Relaxed crystal structures

SrLaO2I (Cmcm), relaxed in HSE06:
{"group": "Cmcm", "cell": {"a": 6.008, "b": 13.809, "c": 5.972}, "sites": [["Sr", "4c", 0, 0.0795, 0.25], ["La", "4c", 0, 0.4252, 0.25], ["O", "8e", 0.264, 0, 0], ["I", "4c", 0, 0.7522, 0.25]]}

CaLaO2I (Cmcm), relaxed in HSE06:
{"group": "Cmcm", "cell": {"a": 5.871, "b": 13.56, "c": 5.868}, "sites": [["Ca", "4c", 0, 0.0657, 0.25], ["La", "4c", 0, 0.4205, 0.25], ["O", "8e", 0.257, 0, 0], ["I", "4c", 0, 0.7518, 0.25]]}

YAcO2Te (Cmcm), relaxed in HSE06:
{"group": "Cmcm", "cell": {"a": 5.812, "b": 13.137, "c": 5.765}, "sites": [["Ac", "4c", 0, 0.1009, 0.25], ["Y", "4c", 0, 0.4251, 0.25], ["O", "8e", 0.2629, 0, 0], ["Te", "4c", 0, 0.7512, 0.25]]}

SrLaO2Br (Cmcm), relaxed in HSE06:
{"group": "Cmcm", "cell": {"a": 5.91, "b": 13.352, "c": 5.878}, "sites": [["Sr", "4c", 0, 0.0849, 0.25], ["La", "4c", 0, 0.4204, 0.25], ["O", "8e", 0.2631, 0, 0], ["Br", "4c", 0, 0.7522, 0.25]]}

SrAcO2I (Cmcm), relaxed in HSE06:
{"group": "Cmcm", "cell": {"a": 6.089, "b": 14.099, "c": 6.07}, "sites": [["Sr", "4c", 0, 0.0751, 0.25], ["Ac", "4c", 0, 0.4195, 0.25], ["O", "8e", 0.2609, 0, 0], ["I", "4c", 0, 0.7518, 0.25]]}

SrYO2I (Cmcm), relaxed in HSE06:
{"group": "Cmcm", "cell": {"a": 5.923, "b": 13.494, "c": 5.822}, "sites": [["Sr", "4c", 0, 0.0837, 0.25], ["Y", "4c", 0, 0.4368, 0.25], ["O", "8e", 0.2687, 0, 0], ["I", "4c", 0, 0.7525, 0.25]]}

SrThO2Te (Cmcm), relaxed in HSE06:
{"group": "Cmcm", "cell": {"a": 5.885, "b": 13.006, "c": 5.767}, "sites": [["Sr", "4c", 0, 0.097, 0.25], ["Th", "4c", 0, 0.4147, 0.25], ["O", "8e", 0.2746, 0, 0], ["Te", "4c", 0, 0.7533, 0.25]]}
